Relaxed point defects in B2O3 (Cmc21)

Each is one defect in a periodic cell, named by the atoms that it adds and removes. Nearby atoms may have rearranged, and its site needn't be the most stable one. Unless it was free, the lattice is the bulk crystal's, which may come from another functional.

One O vacancy (B100O149, charge +1, atomic moments summing to 0.5 μB), relaxed in r2SCAN:
249
Lattice="-7.8083 -9.2335 4.1321 -3.9042 11.5419 4.1321 -3.9042 -2.3084 -12.3963" pbc="T T T"
B -6.533 -3.92 -10.624
B -5.338 -1.641 -10.635
O -5.517 -2.91 -9.993
O -6.054 -0.589 -9.982
O -5.532 1.721 -10.001
O -6.178 4.018 -9.999
B -10.43 -7.647 -8.554
B -9.087 -0.738 -8.554
B -6.52 3.877 -8.55
B -6.521 -5.36 -8.541
B -9.096 -5.348 -8.548
B -5.191 -3.05 -8.516
B -6.491 -0.733 -8.522
B -5.191 1.58 -8.546
O -7.809 -5.752 -8.263
O -7.784 -1.14 -8.314
O -7.806 3.475 -8.269
O -7.807 8.08 -8.269
O -9.443 -8.62 -7.934
O -10.086 -6.315 -7.934
O -9.435 -4.013 -7.931
O -6.179 -4.012 -7.928
O -10.063 -1.707 -7.928
O -5.514 -1.707 -7.917
O -9.429 0.596 -7.929
O -6.17 0.601 -7.926
O -5.53 2.908 -7.93
O -6.175 5.213 -7.932
B -9.119 -8.465 -6.493
B -12.998 -6.17 -6.487
B -10.426 -6.168 -6.484
B -9.095 -3.874 -6.48
B -6.522 -3.879 -6.471
B -10.416 -1.571 -6.48
B -5.189 -1.572 -6.455
B -2.621 -1.573 -6.454
B -9.094 0.735 -6.477
B -6.52 0.74 -6.47
B -10.426 3.041 -6.48
B -5.192 3.042 -6.475
B -9.095 5.341 -6.484
B -6.525 5.341 -6.483
O -11.712 -5.775 -6.199
O -7.807 -3.474 -6.2
O -11.706 -1.172 -6.204
O -3.905 -1.168 -6.173
O -7.807 1.138 -6.197
O -11.713 3.443 -6.199
O -7.81 5.748 -6.205
O -10.085 -7.511 -5.868
O -9.438 -5.213 -5.865
O -6.18 -5.218 -5.862
O -13.341 -2.911 -5.867
O -10.08 -2.909 -5.862
O -5.533 -2.913 -5.856
O -9.433 -0.604 -5.862
O -6.182 -0.604 -5.86
O -10.087 1.7 -5.861
O -5.53 1.702 -5.86
O -9.44 4.01 -5.863
O -6.181 4.009 -5.864
O -10.078 6.319 -5.863
O -5.542 6.319 -5.864
B -10.426 -7.651 -4.412
B -9.096 -5.351 -4.413
B -6.522 -5.357 -4.411
B -12.997 -3.06 -4.424
B -5.193 -3.051 -4.403
B -10.422 -3.046 -4.414
B -14.332 -0.766 -4.426
B -9.096 -0.738 -4.411
B -6.522 -0.738 -4.406
B -12.992 1.6 -4.428
B -10.426 1.569 -4.412
B -5.191 1.57 -4.407
B -2.617 1.571 -4.409
B -9.099 3.877 -4.412
B -6.523 3.876 -4.411
B -5.194 6.18 -4.409
B -6.523 8.491 -4.383
O -11.713 -8.077 -4.157
O -7.811 -5.756 -4.134
O -11.711 -3.446 -4.133
O -3.905 -3.448 -4.124
O -7.809 -1.134 -4.125
O -11.723 1.176 -4.124
O -3.903 1.173 -4.126
O -7.812 3.48 -4.13
O -7.809 8.082 -4.129
O -9.448 -8.632 -3.793
O -10.088 -6.323 -3.797
O -9.439 -4.015 -3.797
O -6.18 -4.019 -3.794
O -13.347 -1.714 -3.8
O -10.084 -1.706 -3.797
O -5.537 -1.709 -3.794
O -2.271 -1.71 -3.792
O -14.002 0.607 -3.781
O -9.447 0.602 -3.796
O -6.175 0.6 -3.794
O -10.089 2.909 -3.796
O -5.536 2.91 -3.795
O -9.442 5.218 -3.797
O -6.18 5.218 -3.797
O -5.535 7.53 -3.797
B -12.989 -1.612 -2.359
B -14.183 0.668 -2.371
B -2.613 3.055 -2.352
B -9.098 -8.493 -2.337
B -10.425 -6.186 -2.343
B -9.096 -3.879 -2.347
B -6.522 -3.881 -2.345
B -10.423 -1.573 -2.349
B -5.194 -1.573 -2.345
B -2.622 -1.577 -2.348
B -9.094 0.734 -2.347
B -6.518 0.735 -2.345
B -10.427 3.034 -2.346
B -5.191 3.045 -2.346
B -9.101 5.351 -2.345
B -6.523 5.35 -2.345
B -5.191 7.66 -2.34
O -7.811 -8.097 -2.064
O -11.714 -5.79 -2.065
O -7.81 -3.482 -2.065
O -11.721 -1.176 -2.072
O -3.905 -1.174 -2.063
O -7.807 1.132 -2.067
O -11.73 3.398 -2.055
O -3.901 3.444 -2.065
O -7.812 5.745 -2.065
O -9.437 -9.838 -1.726
O -10.086 -7.528 -1.728
O -9.441 -5.219 -1.731
O -6.175 -5.22 -1.731
O -10.085 -2.909 -1.733
O -5.536 -2.911 -1.729
O -14.006 -0.602 -1.729
O -9.447 -0.603 -1.73
O -6.177 -0.603 -1.729
O -1.635 -0.603 -1.723
O -13.469 1.72 -1.718
O -10.079 1.703 -1.733
O -5.53 1.704 -1.728
O -2.265 1.711 -1.727
O -9.457 4.014 -1.729
O -6.176 4.012 -1.73
O -5.536 6.322 -1.73
O -6.181 8.628 -1.724
B -9.094 -5.353 -0.282
B -6.52 -5.355 -0.284
B -10.425 -3.046 -0.282
B -5.195 -3.047 -0.283
B -1.283 -0.767 -0.294
B -9.103 -0.737 -0.28
B -6.522 -0.736 -0.282
B -13.032 1.576 -0.256
B -10.436 1.57 -0.288
B -5.191 1.57 -0.28
B -2.624 1.6 -0.296
B -9.103 3.876 -0.28
B -6.524 3.877 -0.282
B -5.192 6.182 -0.281
B -6.521 8.489 -0.273
O -7.807 -5.753 0
O -11.715 -3.444 -0.001
O -3.906 -3.445 0.003
O -7.812 -1.126 0.001
O -11.739 1.17 -0.049
O -3.893 1.177 0.009
O -7.812 3.477 -0.005
O -3.902 5.786 0
O -9.439 -8.633 0.342
O -10.079 -6.323 0.336
O -9.439 -4.013 0.332
O -6.178 -4.015 0.333
O -10.086 -1.708 0.333
O -5.537 -1.707 0.334
O -2.267 -1.715 0.333
O -14.009 0.602 0.348
O -9.461 0.6 0.336
O -6.169 0.602 0.335
O -10.093 2.905 0.335
O -5.531 2.908 0.336
O -2.268 2.921 0.33
O -9.442 5.215 0.337
O -6.177 5.214 0.335
O -5.534 7.522 0.336
O -1.614 0.605 0.351
B -9.094 -8.498 1.785
B -9.096 -3.871 1.779
B -6.521 -3.872 1.778
B -10.425 -1.569 1.783
B -5.196 -1.57 1.78
B -9.104 0.736 1.783
B -6.525 0.735 1.782
B -10.427 3.044 1.787
B -5.192 3.034 1.784
B -2.594 3.076 1.77
B -6.517 5.35 1.784
B -9.095 5.351 1.786
B -5.19 7.658 1.783
O -7.807 -8.106 2.076
O -7.808 -3.474 2.063
O -11.714 -1.169 2.065
O -3.897 -1.175 2.058
O -7.813 1.132 2.056
O -3.888 3.396 2.076
O -7.806 5.743 2.067
O -3.904 8.064 2.065
O -9.433 -5.213 2.398
O -6.181 -5.212 2.399
O -10.084 -2.908 2.398
O -5.532 -2.905 2.399
O -9.441 -0.602 2.401
O -6.171 -0.601 2.402
O -10.087 1.705 2.403
O -5.542 1.703 2.399
O -9.44 4.011 2.402
O -6.161 4.012 2.402
O -5.532 6.32 2.4
O -6.177 8.626 2.401
B -9.09 -5.339 3.842
B -10.426 -3.041 3.846
B -9.094 -0.736 3.848
B -9.092 3.878 3.85
B -6.514 3.874 3.85
B -5.191 6.179 3.848
B -6.523 8.479 3.842
B -6.516 -0.735 3.852
B -12.998 1.568 3.858
B -10.424 1.57 3.853
O -7.808 -5.755 4.139
O -7.805 -1.129 4.131
O -11.711 1.173 4.14
O -7.803 3.478 4.128
O -9.433 -4.007 4.461
O -10.082 -1.705 4.463
O -9.438 0.603 4.468
O -10.078 2.91 4.472
O -9.438 5.218 4.467
O -6.173 5.213 4.469
O -5.538 7.518 4.466
B -10.426 -1.568 5.911
B -9.086 0.735 5.912
B -10.424 3.045 5.915
B -9.098 5.363 5.911
O -10.072 1.708 6.541
O -9.445 4.021 6.536
